Relaxed structures from a DFT study of an O vacancy near the interface of amorphous ZrO2 on amorphous Al2O3

They can include metastable forms and reference structures, such as a clean host or a free molecule. Learned potentials proposed many of the starting structures, and made any amorphous part.

A reaction's end (Al52HO157Zr40, charge +1), relaxed in r2SCAN:
250
Lattice="11 0 0 0 11 0 0 0 23.5601" pbc="T T T"
O 0.701 4.489 0.135
Al 3.28 7.114 0.076
Zr 0.016 6.537 0.155
Zr 4.62 2.233 0.417
Zr 1.104 9.441 0.371
O 9.603 3.068 0.509
O 3.726 5.39 0.543
O 7.063 7.22 0.517
O 2.305 0.124 0.572
Zr 8.12 1.763 0.815
O 10.082 8.266 1.042
Zr 4.47 9.965 1.042
Zr 8.02 8.887 1.057
O 1.652 7.527 1.276
O 4.364 7.753 1.417
O 8.584 10.91 1.422
O 7.431 4.958 1.586
O 0.845 1.919 1.656
O 6.3 9.793 1.762
Zr 5.346 5.774 1.871
O 4.332 1.051 1.989
O 4.995 3.65 2.002
Zr 10.994 3.779 2.149
O 10.207 5.842 2.11
O 0.758 9.784 2.39
O 6.955 1.593 2.596
O 3.331 9.847 2.725
Zr 2.078 0.574 2.757
Zr 10.632 8.037 3.047
O 1.614 4.298 3.059
O 8.491 8.912 3.114
Zr 2.961 7.908 3.256
Zr 8.289 5.324 3.382
O 3.929 6.124 3.374
O 6.644 6.683 3.375
Zr 7.421 10.754 3.448
Zr 5.178 2.365 3.583
O 9.486 3.58 3.568
O 1.235 7.04 3.931
O 3.292 1.577 4.114
O 9.068 0.728 4.192
O 6.939 3.912 4.217
O 9.385 6.939 4.397
O 0.972 0.738 4.46
O 6.035 9.552 4.458
Zr 2.651 4.97 4.592
O 4.395 3.887 4.707
Zr 7.449 7.926 4.873
Zr 8.344 2.492 5.019
O 10.893 8.957 4.96
O 6.473 1.439 5.165
O 3.419 8.355 5.188
Zr 10.4 10.83 5.509
O 1.785 3.391 5.647
O 8.451 9.674 5.634
O 7.51 5.971 5.717
Zr 2.336 1.412 5.963
Zr 5.824 4.729 5.985
Zr 10.909 7.138 6.045
Zr 4.769 9.45 6.143
O 1.603 5.903 6.17
O 4.149 0.421 6.301
O 10.027 1.959 6.285
O 10.193 5.168 6.299
O 4.169 5.904 6.45
O 7.698 3.457 6.719
O 6.494 8.312 6.665
O 1.302 10.866 6.772
O 4.849 3.268 7.222
Zr 0.741 4.133 7.227
Zr 5.751 1.429 7.436
O 1.103 8.087 7.441
Zr 8.482 5.249 7.533
Zr 2.898 6.905 7.634
O 9.37 7.322 7.649
Zr 7.807 9.701 7.571
O 9.922 10.458 7.574
O 7.78 0.814 7.661
O 1.579 2.336 7.929
O 5.818 10.361 7.935
O 6.414 5.31 7.982
O 3.755 8.739 7.995
Zr 9.553 1.621 8.255
O 10.007 3.746 8.442
Zr 0.736 9.873 8.426
O 1.552 5.488 8.572
O 3.986 1.011 8.906
Zr 5.11 4.248 9.058
O 6.176 2.441 9.239
O 0.002 0.752 9.531
O 4.069 6.091 9.487
O 8.388 9.291 9.493
Zr 4.325 10.058 9.547
O 8.565 5.587 9.572
Zr 2.249 1.79 9.792
O 3.219 3.655 9.81
O 2.181 10.419 9.834
Zr 9.456 7.455 9.881
O 0.065 8.713 10.026
O 8.932 2.188 10.144
O 5.786 8.485 10.219
Zr 2.127 5.335 10.502
O 2.277 7.398 10.496
O 0.812 3.732 10.636
Zr 9.588 4.078 10.611
O 5.854 10.963 10.68
Zr 5.622 1.897 11.119
O 5.582 4.055 11.115
O 10.613 6.068 11.07
Zr 4.457 7.308 11.155
Zr 7.303 9.625 11.199
Zr 10.174 0.906 11.475
O 3.706 1.587 11.469
Zr 1.554 9.072 11.525
O 3.692 9.182 11.488
O 8.433 7.823 11.585
O 1.28 1.47 11.778
O 8.206 0.366 11.955
O 8.22 4.454 12.198
O 10.179 2.796 12.299
O 6.128 6.509 12.307
O 10.914 10.148 12.284
Al 0.885 3.229 12.375
Al 6.504 4.765 12.388
O 3.269 5.934 12.384
Al 10.685 6.316 12.828
Al 2.726 1.244 12.93
O 6.46 2.149 12.966
O 0.947 7.577 13.045
Al 7.547 7.331 13.116
O 0.737 4.897 13.183
O 6.968 9.076 13.167
O 2.101 10.452 13.382
Al 8.105 1.352 13.536
O 2.237 2.951 13.526
H 4.345 5.58 13.724
O 9.079 6.33 13.697
Al 2.376 6.752 13.721
O 4.215 0.651 13.859
O 9.818 0.777 13.859
Al 8.383 4.563 14.136
Al 0.306 10.681 14.051
O 3.494 8.112 14.151
Al 5.62 1.499 14.418
Al 3.561 9.988 14.417
O 8.623 2.835 14.491
O 7.028 0.44 14.702
O 4.627 5.713 14.661
Al 1.597 4.091 14.848
Al 6.859 9.678 14.83
O 6.779 7.279 14.917
O 0.88 1.199 15.043
Al 10.237 2.136 15.087
Al 5.835 4.536 15.237
O 2.079 5.833 15.23
Al 4.913 7.525 15.155
O 10.87 3.849 15.44
O 5.167 9.439 15.365
O 10.816 9.642 15.395
O 5.355 2.822 15.545
O 8.229 9.164 15.821
O 8.436 5.198 15.961
O 3.027 10.727 15.95
Al 8.221 7.302 16.083
Al 2.19 1.299 16.224
O 2.418 3.154 16.161
O 10.004 7.068 16.362
O 9.668 1.214 16.499
Al 9.334 10.407 16.537
Al 10.281 5.186 16.588
Al 0.075 8.449 16.685
O 4.327 7.269 16.804
Al 2.342 6.253 16.992
O 5.935 4.872 17.051
Al 4.321 10.301 17.176
O 5.289 0.727 17.341
Al 5.544 2.4 17.32
O 1.654 7.913 17.326
Al 7.702 4.644 17.54
O 0.764 5.493 17.5
O 7.285 2.831 17.561
O 7.38 7.141 17.668
Al 8.546 1.64 17.761
O 10.354 9.678 17.814
O 8.033 10.966 17.8
O 2.485 1.508 17.929
Al 2.558 3.354 17.954
Al 5.625 7.589 17.965
O 9.602 4.369 18.087
O 3.219 5.143 18.078
O 5.552 9.324 18.129
O 2.987 10.054 18.404
O 4.43 3.127 18.564
Al 4.935 4.946 18.612
Al 2.136 8.64 18.88
Al 6.899 10.204 18.876
O 1.164 3.522 19.106
Al 0.173 5.034 19.188
O 9.153 2.041 19.337
O 7.64 5.097 19.273
O 5.327 6.562 19.335
Al 10.686 10.357 19.425
Al 2.665 0.487 19.457
Al 8.011 6.94 19.458
O 9.744 6.845 19.643
O 0.84 0.62 19.739
O 7.648 8.817 19.69
Al 8.828 3.817 19.794
O 0.687 8.971 19.841
O 1.137 6.227 20.142
O 6.679 0.405 20.245
O 3.061 7.898 20.152
Al 0.97 2.301 20.379
O 5.339 4.412 20.433
O 2.73 1.992 20.461
Al 3.966 3.197 20.576
Al 0.013 7.53 20.595
O 9.431 10.756 20.57
Al 8.247 1.251 20.712
O 10.277 4.226 20.73
O 3.728 10.619 20.763
Al 2.697 6.29 20.998
O 7.836 3.019 21.062
Al 5.707 6.06 21.168
O 7.259 6.933 21.179
O 2.974 4.507 21.341
Al 5.26 0.267 21.44
Al 7.229 8.671 21.401
Al 3.95 8.86 21.384
O 5.054 2.202 21.588
O 5.649 9.35 21.692
Al 6.368 3.439 21.841
O 4.315 6.933 21.932
O 0.42 2.384 22.09
O 0.05 8.048 22.299
Al 9.499 10.597 22.323
O 8.422 0.973 22.488
Al 10.325 3.83 22.546
O 6.353 5.047 22.59
O 1.935 6.333 22.649
O 8.38 9.259 22.596
O 9.387 5.478 22.936
O 3.092 8.903 23.038
Al 2.468 4.527 23.108
O 0.034 10.935 23.075
O 5.085 0.333 23.223
O 2.737 2.753 23.429
Al 1.247 1.508 23.481
O 6.566 2.684 23.505
Al 7.719 5.684 23.51

A reaction's end (Al52HO157Zr40, charge +1), relaxed in r2SCAN:
250
Lattice="11 0 0 0 11 0 0 0 23.5601" pbc="T T T"
O 0.694 4.499 0.132
Al 3.269 7.126 0.084
Zr 0.008 6.55 0.152
Zr 4.612 2.236 0.421
Zr 1.104 9.457 0.38
O 9.599 3.079 0.51
O 3.715 5.399 0.548
O 7.071 7.239 0.504
O 2.301 0.139 0.575
Zr 8.119 1.772 0.82
O 10.088 8.28 1.044
Zr 4.474 9.97 1.047
Zr 8.027 8.9 1.067
O 1.653 7.539 1.271
O 4.366 7.761 1.417
O 8.592 10.921 1.424
O 7.428 4.969 1.586
O 0.842 1.929 1.66
O 6.305 9.804 1.767
Zr 5.34 5.775 1.873
O 4.335 1.055 1.992
O 4.993 3.654 1.999
O 10.204 5.853 2.107
Zr 10.997 3.792 2.151
O 0.758 9.796 2.393
O 6.958 1.6 2.596
O 3.327 9.855 2.72
Zr 2.08 0.585 2.763
O 1.613 4.308 3.066
Zr 10.634 8.041 3.052
O 8.497 8.922 3.119
Zr 2.961 7.914 3.251
Zr 8.289 5.329 3.384
O 3.93 6.129 3.37
O 6.645 6.684 3.378
Zr 7.424 10.767 3.458
Zr 5.183 2.372 3.587
O 9.492 3.587 3.571
O 1.237 7.045 3.921
O 3.297 1.587 4.116
O 9.075 0.726 4.21
O 6.947 3.913 4.221
O 9.387 6.942 4.398
O 0.984 0.736 4.474
O 6.05 9.553 4.462
Zr 2.658 4.979 4.6
O 4.407 3.902 4.695
Zr 7.455 7.93 4.877
Zr 8.358 2.499 5.028
O 10.902 8.957 4.964
O 6.488 1.433 5.157
O 3.425 8.363 5.169
Zr 10.413 10.824 5.524
O 1.81 3.39 5.65
O 8.467 9.659 5.649
O 7.516 5.973 5.725
Zr 2.347 1.404 5.975
Zr 5.825 4.746 5.983
Zr 10.905 7.139 6.054
Zr 4.773 9.437 6.144
O 1.595 5.911 6.161
O 4.164 0.407 6.28
O 10.046 1.973 6.294
O 10.181 5.173 6.307
O 4.16 5.9 6.454
O 7.714 3.453 6.726
O 6.501 8.305 6.669
O 1.314 10.856 6.785
O 4.856 3.246 7.188
Zr 0.732 4.126 7.21
Zr 5.763 1.411 7.415
O 1.091 8.085 7.452
O 7.792 0.806 7.649
Zr 8.478 5.25 7.557
Zr 7.818 9.688 7.582
O 9.932 10.457 7.581
Zr 2.881 6.903 7.666
O 9.36 7.323 7.677
O 1.56 2.325 7.924
O 5.829 10.357 7.936
O 6.418 5.29 7.987
O 3.76 8.742 7.977
Zr 9.553 1.623 8.257
O 10.007 3.755 8.455
O 1.541 5.462 8.545
Zr 0.746 9.869 8.45
O 3.968 0.998 8.866
Zr 5.082 4.21 9.022
O 6.16 2.406 9.23
O 4.091 6.065 9.431
O 10.988 0.743 9.539
O 8.412 9.315 9.513
Zr 4.312 10.056 9.533
O 8.577 5.583 9.614
Zr 2.253 1.777 9.774
O 3.204 3.649 9.793
O 2.189 10.429 9.838
Zr 9.476 7.462 9.905
O 8.93 2.205 10.144
O 0.071 8.714 10.057
O 5.818 8.487 10.191
O 2.312 7.428 10.32
Zr 2.12 5.349 10.489
O 0.804 3.726 10.633
Zr 9.627 4.072 10.609
O 5.828 10.953 10.691
Zr 5.656 1.887 11.13
O 5.615 4.056 11.062
O 10.673 6.084 11.084
Zr 4.48 7.281 11.088
Zr 7.293 9.628 11.196
Zr 10.173 0.877 11.477
O 3.73 1.6 11.453
O 3.701 9.141 11.463
O 8.462 7.853 11.603
Zr 1.579 8.994 11.562
O 1.289 1.456 11.757
O 8.164 0.417 11.942
O 3.277 5.905 12.201
O 10.178 2.772 12.296
O 8.236 4.473 12.279
Al 6.533 4.817 12.271
O 6.197 6.529 12.283
O 10.925 10.127 12.299
Al 0.897 3.189 12.361
Al 10.834 6.319 12.849
Al 2.746 1.233 12.906
O 6.436 2.244 12.996
O 1.177 7.488 13.027
Al 7.594 7.362 13.128
O 0.733 4.817 13.187
O 6.992 9.105 13.184
O 2.112 10.474 13.377
Al 8.09 1.398 13.519
O 2.232 2.906 13.539
O 9.194 6.343 13.693
Al 2.76 6.603 13.78
O 4.237 0.662 13.851
O 9.798 0.775 13.853
H 6.63 4.629 14.084
Al 8.612 4.587 14.132
O 3.584 8.179 14.118
Al 0.308 10.685 14.054
Al 5.6 1.56 14.445
Al 3.576 10.005 14.408
O 8.61 2.856 14.489
O 4.478 5.868 14.608
O 7.022 0.509 14.701
Al 1.551 4.082 14.827
Al 6.864 9.754 14.828
O 6.82 7.244 14.892
O 0.844 1.199 15.071
Al 10.213 2.125 15.089
O 2.019 5.813 15.241
Al 4.952 7.553 15.159
O 10.803 3.873 15.418
Al 5.423 4.673 15.371
O 5.203 9.484 15.405
O 10.8 9.643 15.389
O 5.26 2.916 15.533
O 8.21 9.191 15.822
O 8.406 5.201 15.923
O 3.006 10.72 15.937
Al 8.202 7.334 16.095
Al 2.18 1.294 16.223
O 2.368 3.164 16.165
O 9.974 7.081 16.386
O 9.629 1.226 16.5
Al 9.321 10.421 16.54
Al 10.24 5.2 16.6
Al 0.061 8.458 16.68
O 4.359 7.367 16.825
Al 2.26 6.237 16.989
O 5.876 4.916 17.085
Al 4.338 10.291 17.139
O 5.24 0.772 17.194
Al 5.495 2.43 17.308
O 1.633 7.909 17.326
O 7.236 2.844 17.527
Al 7.665 4.644 17.505
O 0.713 5.488 17.521
O 7.367 7.166 17.677
Al 8.498 1.653 17.752
O 10.342 9.691 17.811
O 8.013 10.972 17.808
O 2.472 1.516 17.929
Al 2.524 3.36 17.959
Al 5.623 7.644 18.002
O 9.549 4.36 18.066
O 3.196 5.163 18.057
O 5.567 9.383 18.179
O 2.995 10.058 18.39
O 4.403 3.149 18.571
Al 4.901 4.982 18.65
Al 2.139 8.647 18.869
Al 6.94 10.192 18.926
O 1.139 3.532 19.117
Al 0.136 5.047 19.215
O 7.603 5.1 19.247
O 9.11 2.055 19.324
Al 2.663 0.488 19.449
O 5.312 6.596 19.36
Al 10.68 10.364 19.422
Al 8.009 6.926 19.462
O 9.747 6.807 19.636
O 0.837 0.621 19.738
O 7.682 8.803 19.72
Al 8.792 3.827 19.781
O 0.676 8.97 19.824
O 1.131 6.228 20.149
O 3.046 7.909 20.159
O 6.677 0.415 20.255
Al 0.967 2.3 20.382
O 5.317 4.431 20.442
O 2.723 1.995 20.457
Al 3.951 3.204 20.586
Al 0.006 7.533 20.587
O 9.425 10.774 20.565
Al 8.238 1.27 20.719
O 10.241 4.231 20.724
O 3.725 10.625 20.761
Al 2.685 6.303 21.008
O 7.815 3.035 21.063
Al 5.694 6.071 21.186
O 7.263 6.918 21.188
O 2.959 4.516 21.344
Al 5.255 0.271 21.441
Al 7.233 8.655 21.428
Al 3.944 8.868 21.387
O 5.045 2.211 21.589
O 5.65 9.348 21.682
Al 6.355 3.447 21.856
O 4.303 6.944 21.942
O 0.412 2.397 22.088
O 0.032 8.052 22.288
Al 9.498 10.61 22.321
O 8.426 0.989 22.488
Al 10.312 3.84 22.545
O 6.335 5.054 22.605
O 8.381 9.274 22.603
O 1.926 6.345 22.654
O 9.381 5.486 22.934
O 3.089 8.916 23.041
Al 2.459 4.536 23.114
O 0.035 10.946 23.069
O 5.082 0.335 23.221
O 2.731 2.762 23.429
Al 1.24 1.519 23.484
O 6.559 2.685 23.509
Al 7.714 5.695 23.511

A reaction's end (Al52HO157Zr40, charge +1), relaxed in r2SCAN:
250
Lattice="11 0 0 0 11 0 0 0 23.5601" pbc="T T T"
O 0.703 4.495 0.129
Zr 0.017 6.542 0.144
Al 3.279 7.118 0.069
Zr 4.619 2.24 0.416
Zr 1.108 9.445 0.37
O 9.608 3.074 0.504
O 3.723 5.391 0.537
O 7.082 7.239 0.499
O 2.306 0.129 0.572
Zr 8.123 1.776 0.819
O 10.095 8.27 1.043
Zr 4.474 9.968 1.034
Zr 8.036 8.894 1.064
O 1.664 7.527 1.26
O 4.371 7.753 1.407
O 8.588 10.924 1.436
O 7.433 4.965 1.575
O 0.847 1.921 1.657
O 6.306 9.797 1.755
Zr 5.339 5.77 1.869
O 4.337 1.058 1.987
O 4.996 3.655 2.002
Zr 0.001 3.785 2.148
O 10.21 5.845 2.105
O 0.767 9.775 2.393
O 6.959 1.604 2.601
O 3.336 9.85 2.71
Zr 2.077 0.573 2.759
O 1.614 4.297 3.07
Zr 10.634 8.026 3.053
O 8.497 8.917 3.119
Zr 2.955 7.906 3.23
Zr 8.286 5.317 3.372
O 3.925 6.121 3.363
O 6.648 6.674 3.377
Zr 7.415 10.761 3.434
Zr 5.171 2.37 3.586
O 9.486 3.571 3.562
O 1.237 7.03 3.911
O 3.281 1.586 4.11
O 9.046 0.709 4.241
O 6.948 3.92 4.231
O 9.377 6.928 4.399
O 0.97 0.723 4.47
O 6.055 9.554 4.463
Zr 2.653 4.979 4.604
O 4.4 3.893 4.706
Zr 7.447 7.918 4.882
Zr 8.347 2.499 5.034
O 10.904 8.943 4.964
O 6.459 1.452 5.169
O 3.413 8.363 5.151
Zr 10.404 10.806 5.528
O 1.8 3.384 5.653
O 8.482 9.609 5.672
O 7.488 5.979 5.762
Zr 2.331 1.397 5.967
Zr 5.805 4.738 6.006
Zr 10.882 7.125 6.061
Zr 4.76 9.423 6.13
O 1.566 5.897 6.164
O 4.15 0.392 6.255
O 10.041 1.986 6.301
O 10.146 5.16 6.303
O 4.137 5.905 6.426
O 7.686 3.443 6.737
O 6.484 8.303 6.672
O 1.299 10.846 6.783
O 4.834 3.247 7.219
Zr 0.691 4.106 7.2
Zr 5.743 1.408 7.382
O 1.074 8.074 7.458
O 7.778 0.799 7.629
Zr 8.452 5.236 7.577
Zr 7.802 9.686 7.585
O 9.916 10.457 7.584
Zr 2.859 6.879 7.659
O 9.367 7.297 7.699
O 1.522 2.315 7.924
O 5.808 10.354 7.929
O 6.39 5.271 8.023
O 3.752 8.718 7.981
Zr 9.531 1.624 8.26
Zr 0.727 9.865 8.447
O 9.963 3.756 8.461
O 1.498 5.446 8.549
O 3.932 0.99 8.814
Zr 5.08 4.176 9.083
O 6.147 2.358 9.232
O 4.04 6.04 9.395
O 10.957 0.734 9.544
O 8.396 9.289 9.516
Zr 4.28 10.079 9.496
O 8.54 5.591 9.64
Zr 2.229 1.767 9.765
O 3.177 3.641 9.816
O 2.166 10.441 9.808
Zr 9.492 7.445 9.892
O 0.06 8.719 10.073
O 8.901 2.188 10.153
O 2.283 7.418 10.318
O 5.823 8.405 10.258
Zr 2.061 5.312 10.485
O 0.771 3.689 10.629
O 5.825 10.894 10.65
Zr 9.575 4.056 10.651
Zr 4.334 7.298 11.022
Zr 5.706 1.826 11.125
O 5.633 3.996 11.1
O 10.681 6.062 11.084
Zr 7.283 9.591 11.204
H 6.85 6.409 11.311
O 3.762 1.552 11.409
O 3.651 9.169 11.422
Zr 10.152 0.865 11.48
O 8.448 7.803 11.594
Zr 1.542 8.998 11.586
O 1.3 1.431 11.741
O 8.113 0.434 11.953
O 3.297 5.902 12.183
O 6.349 6.379 12.152
O 10.183 2.731 12.305
O 8.233 4.404 12.264
O 10.905 10.12 12.318
Al 0.901 3.156 12.361
Al 6.48 4.449 12.564
Al 2.774 1.218 12.873
Al 10.851 6.282 12.859
O 6.44 2.331 13.008
O 1.186 7.472 13.017
O 0.77 4.79 13.169
Al 7.677 7.326 13.184
O 7.018 9.055 13.19
O 2.116 10.475 13.368
Al 8.113 1.42 13.537
O 2.255 2.878 13.52
O 9.206 6.321 13.693
O 4.271 0.649 13.812
Al 2.825 6.583 13.789
O 9.799 0.77 13.865
O 3.604 8.193 14.094
Al 0.316 10.698 14.067
Al 8.454 4.6 14.178
Al 3.589 10.009 14.394
Al 5.595 1.573 14.47
O 8.635 2.862 14.517
O 4.522 5.912 14.575
O 7.021 0.514 14.661
Al 1.589 4.064 14.824
Al 6.884 9.761 14.817
O 6.85 7.23 14.894
O 0.855 1.2 15.074
Al 10.235 2.14 15.104
Al 5.642 4.709 15.181
O 2.054 5.801 15.231
Al 4.965 7.57 15.17
O 10.861 3.858 15.444
O 5.225 9.485 15.394
O 10.816 9.648 15.395
O 5.273 2.957 15.498
O 8.226 9.2 15.814
O 3.021 10.724 15.918
O 8.453 5.223 15.967
Al 8.228 7.342 16.12
Al 2.199 1.298 16.218
O 2.405 3.151 16.157
O 10.001 7.093 16.386
O 9.647 1.226 16.507
Al 9.341 10.424 16.542
Al 10.272 5.192 16.599
Al 0.084 8.464 16.684
O 4.367 7.389 16.831
O 5.912 4.919 17.033
Al 2.291 6.241 16.979
O 5.249 0.817 17.087
Al 4.36 10.323 17.122
Al 5.507 2.484 17.247
O 1.658 7.917 17.317
O 7.257 2.847 17.52
Al 7.674 4.643 17.506
O 0.743 5.499 17.515
O 7.378 7.205 17.687
Al 8.51 1.654 17.753
O 10.358 9.694 17.815
O 8.025 10.973 17.807
O 2.49 1.514 17.925
Al 2.555 3.362 17.946
Al 5.634 7.674 18.004
O 9.595 4.362 18.086
O 3.216 5.172 18.056
O 5.584 9.42 18.171
O 3.021 10.069 18.378
O 4.423 3.156 18.55
Al 4.931 4.995 18.597
Al 2.167 8.655 18.857
Al 6.965 10.198 18.936
O 1.173 3.533 19.111
Al 0.165 5.039 19.2
O 7.63 5.109 19.241
O 9.12 2.058 19.325
O 5.334 6.602 19.347
Al 2.679 0.492 19.444
Al 10.701 10.369 19.424
Al 8.019 6.936 19.464
O 9.753 6.836 19.645
O 0.856 0.627 19.74
O 7.684 8.809 19.736
Al 8.821 3.835 19.778
O 0.705 8.978 19.822
O 1.144 6.231 20.14
O 3.068 7.908 20.146
O 6.692 0.423 20.257
Al 0.993 2.307 20.379
O 5.345 4.431 20.419
O 2.75 1.997 20.452
Al 3.979 3.211 20.557
Al 0.027 7.541 20.581
O 9.441 10.778 20.563
Al 8.254 1.28 20.721
O 10.271 4.232 20.724
O 3.739 10.623 20.757
Al 2.701 6.298 20.991
O 7.847 3.049 21.074
Al 5.703 6.067 21.169
O 7.271 6.915 21.193
O 2.982 4.514 21.332
Al 5.265 0.278 21.439
Al 7.237 8.65 21.439
Al 3.956 8.867 21.38
O 5.062 2.216 21.578
O 5.658 9.351 21.694
Al 6.369 3.45 21.845
O 4.314 6.942 21.933
O 0.426 2.391 22.084
O 0.053 8.056 22.288
Al 9.508 10.61 22.316
O 8.433 0.986 22.491
Al 10.323 3.835 22.538
O 6.334 5.053 22.601
O 1.935 6.337 22.64
O 8.394 9.273 22.605
O 9.388 5.482 22.931
O 3.095 8.911 23.033
Al 2.469 4.53 23.098
O 0.039 10.943 23.074
O 5.084 0.343 23.218
O 2.737 2.757 23.425
Al 1.248 1.513 23.481
O 6.567 2.687 23.506
Al 7.717 5.694 23.498
